Relaxed structures from a DFT study of one Rh atom on free-standing monolayer 1H-MoS2 with O in place of one S of the upper face

They can include metastable forms and reference structures, such as a clean host or a free molecule. Learned potentials proposed many of the starting structures, and made any amorphous part.

A slab (Mo27ORhS53, net moment 3 μB), relaxed in r2SCAN+rVV10:
82
Lattice="14.2758 8.2421 0 -14.2758 8.2421 0 0 0 17" pbc="T T F"
S 11.174 8.061 6.056
S -1.681 3.085 7.417
S 9.482 10.99 7.612
S 1.599 2.67 7.738
S -9.484 5.475 7.749
S -6.345 5.535 7.737
S 0.013 5.512 7.723
S -3.214 5.612 7.696
S 0.119 16.384 7.694
S 3.181 5.471 7.767
S 6.364 5.51 7.784
S 9.562 5.564 7.771
S -11.033 8.221 7.751
S 1.59 8.236 7.78
S 4.752 8.221 7.786
S -7.894 8.272 7.756
S -4.741 8.302 7.761
S -1.574 8.277 7.765
S 7.907 8.252 7.78
Mo 11.427 9.328 7.753
S -9.496 10.998 7.76
S -6.314 11.035 7.773
S -3.134 11.036 7.787
S 0.014 10.997 7.792
S 3.183 10.958 7.784
S 6.319 10.962 7.766
S 1.64 13.677 7.772
S -1.531 13.78 7.809
Mo -0.036 3.617 9.209
Mo -3.256 3.749 9.187
Mo 3.163 3.625 9.309
Mo -6.355 3.688 9.276
Mo 6.359 3.677 9.327
Mo -11.045 6.382 9.314
Mo -7.914 6.429 9.303
Mo -1.594 6.415 9.283
Mo 1.583 6.383 9.311
Mo 4.756 6.394 9.338
Mo 7.962 6.439 9.333
Mo -4.759 6.458 9.303
Mo 11.13 6.476 9.326
Mo -12.65 9.034 9.305
Mo 3.175 9.132 9.345
Mo -9.478 9.166 9.314
Mo -6.319 9.195 9.323
Mo -3.155 9.189 9.331
Mo 0.008 9.157 9.338
Mo 9.383 9.282 9.34
Mo 1.617 11.876 9.348
Mo 4.771 11.897 9.325
Mo -4.724 11.955 9.331
Mo 0.141 14.666 9.341
Rh 13.038 8.857 9.43
Mo 6.325 9.142 9.353
Mo -1.548 11.939 9.354
O -13.866 8.022 10.544
S -1.622 2.616 10.621
S 11.155 8.353 10.728
S 1.522 2.673 10.82
S -4.775 2.844 10.845
S -0.026 5.412 10.813
S -6.342 5.509 10.849
S -3.173 5.492 10.833
S 4.758 2.748 10.874
S -9.474 5.491 10.876
S 3.154 5.45 10.875
S 6.366 5.499 10.884
S 9.581 5.55 10.886
S -11.044 8.218 10.871
S -1.581 8.226 10.874
S 1.577 8.203 10.889
S 4.745 8.213 10.908
S 7.911 8.231 10.944
S -7.9 8.257 10.872
S -4.743 8.271 10.882
S -6.318 11.026 10.883
S -3.148 11.026 10.893
S 0.016 10.987 10.908
S 3.201 10.966 10.9
S 6.365 11.003 10.87
S 1.668 13.708 10.902
S -1.525 13.822 10.892

A slab (Mo27ORhS53, net moment 3 μB), relaxed in r2SCAN+rVV10:
82
Lattice="14.2758 8.2421 0 -14.2758 8.2421 0 0 0 17" pbc="T T F"
Rh -1.653 0.96 6.275
S -14.182 8.189 7.271
S 1.614 2.759 7.541
S -1.561 2.856 7.478
S 11.029 8.172 7.48
S -1.578 13.71 7.541
S -4.761 2.753 7.567
S -9.512 5.494 7.581
S -6.343 5.503 7.598
S -3.174 5.519 7.589
S 0.017 5.524 7.583
S 3.182 5.5 7.605
S 6.343 5.493 7.609
S -7.928 8.248 7.602
S -4.757 8.249 7.614
S -1.583 8.249 7.61
S 1.595 8.248 7.613
S 4.756 8.242 7.614
S 7.913 8.236 7.588
S -11.091 8.262 7.55
S -9.501 10.996 7.596
S -6.343 10.984 7.612
S -3.169 10.983 7.606
S 0.006 10.977 7.596
S 3.172 10.989 7.602
S 6.341 10.989 7.598
S -4.772 13.712 7.583
S 1.577 13.72 7.551
Mo -1.529 0.887 8.994
Mo 1.52 0.897 9.037
Mo -0.015 14.723 9.039
Mo -6.339 3.663 9.142
Mo -3.161 3.658 9.109
Mo 0.03 3.662 9.107
Mo 3.175 3.65 9.141
Mo -11.122 6.425 9.107
Mo -9.531 9.162 9.143
Mo 9.531 9.157 9.108
Mo -1.571 11.914 9.142
Mo 1.578 11.92 9.144
Mo -3.151 14.631 9.107
Mo -7.938 6.414 9.151
Mo -4.755 6.41 9.16
Mo -1.578 6.408 9.152
Mo 1.593 6.411 9.162
Mo 4.762 6.409 9.169
Mo 7.94 6.41 9.151
Mo -6.348 9.157 9.17
Mo -3.167 9.161 9.17
Mo 0.005 9.16 9.167
Mo 3.175 9.166 9.17
Mo 6.35 9.159 9.16
Mo -7.928 11.904 9.166
Mo -4.753 11.904 9.162
Mo 4.755 11.914 9.151
O -0.027 0.018 10.066
S -1.544 2.658 10.609
S 11.206 8.256 10.608
S -4.732 2.735 10.677
S 1.558 2.676 10.658
S -9.548 5.516 10.692
S -6.348 5.489 10.707
S -3.159 5.466 10.699
S 0.005 5.467 10.699
S 3.17 5.474 10.716
S 6.358 5.498 10.72
S -7.955 8.241 10.713
S -4.756 8.238 10.724
S -1.58 8.235 10.721
S 1.59 8.242 10.725
S 4.766 8.247 10.724
S 7.966 8.25 10.699
S -11.191 8.253 10.654
S -9.529 10.981 10.71
S -6.34 10.991 10.725
S -3.153 11.007 10.716
S 0.005 11.008 10.711
S 3.164 11.016 10.713
S 6.351 11 10.707
S -4.729 13.751 10.698
S -1.536 13.801 10.659
S 1.537 13.812 10.654

A slab (Mo27ORhS53, net moment 3 μB), relaxed in r2SCAN+rVV10:
82
Lattice="14.2758 8.2421 0 -14.2758 8.2421 0 0 0 17" pbc="T T F"
S -0.015 0.012 6.351
S -4.752 2.747 6.512
S -1.592 2.734 6.493
S 1.602 2.74 6.457
S -9.509 5.494 6.481
S -6.338 5.49 6.503
S -3.17 5.485 6.501
S 0.003 5.507 6.472
S 3.179 5.491 6.486
S 6.348 5.498 6.49
S 9.511 5.492 6.472
S -7.931 8.242 6.49
S -4.755 8.24 6.496
S -1.584 8.244 6.49
S 1.593 8.248 6.487
S 4.766 8.246 6.497
S -11.105 8.256 6.455
S 7.944 8.25 6.501
S 11.116 8.259 6.493
S -9.511 10.991 6.481
S -6.343 10.986 6.487
S -3.163 10.991 6.486
S 0.005 10.989 6.482
S 3.176 10.995 6.49
S 6.356 10.991 6.503
S -1.569 13.733 6.457
S 1.577 13.737 6.456
Mo -1.532 0.888 7.996
Mo 1.54 0.892 7.972
Mo 0.014 3.67 8.018
Mo 3.172 3.651 8.036
Mo -11.116 6.422 8.014
Mo -7.934 6.414 8.048
Mo -1.579 6.411 8.046
Mo 1.591 6.411 8.038
Mo 4.76 6.408 8.047
Mo 7.937 6.41 8.046
Mo -9.53 9.159 8.035
Mo -6.346 9.158 8.048
Mo -3.167 9.163 8.047
Mo 0.005 9.162 8.043
Mo 3.174 9.165 8.048
Mo -7.929 11.904 8.043
Mo -4.754 11.906 8.038
Mo -1.572 11.917 8.036
Mo 1.582 11.921 8.035
Mo 4.758 11.912 8.048
Mo -3.167 14.643 8.018
Mo 0.001 14.71 7.972
Mo -6.338 3.663 8.066
Mo -3.161 3.657 8.066
Mo -4.753 6.411 8.057
Mo 6.35 9.158 8.057
Mo 9.531 9.157 8.066
O -14.266 8.24 9.082
S -4.742 2.742 9.624
S 1.564 2.694 9.566
S -9.538 5.511 9.592
S -6.346 5.502 9.613
S -3.162 5.498 9.613
S 0.014 5.492 9.592
S 3.169 5.482 9.596
S 6.349 5.493 9.602
S -11.164 8.248 9.565
S -7.945 8.247 9.6
S -4.755 8.249 9.606
S -1.58 8.245 9.602
S 1.589 8.242 9.599
S 4.757 8.241 9.606
S 7.937 8.237 9.613
S -9.522 10.985 9.595
S -6.34 10.992 9.599
S -3.16 11.004 9.596
S 0.005 11.002 9.596
S 3.164 11.005 9.6
S 6.341 10.993 9.613
S -4.746 13.732 9.592
S -1.548 13.789 9.566
S 1.554 13.792 9.565
S -1.516 2.81 9.666
S 11.087 8.156 9.666
Rh -1.376 0.798 10.649
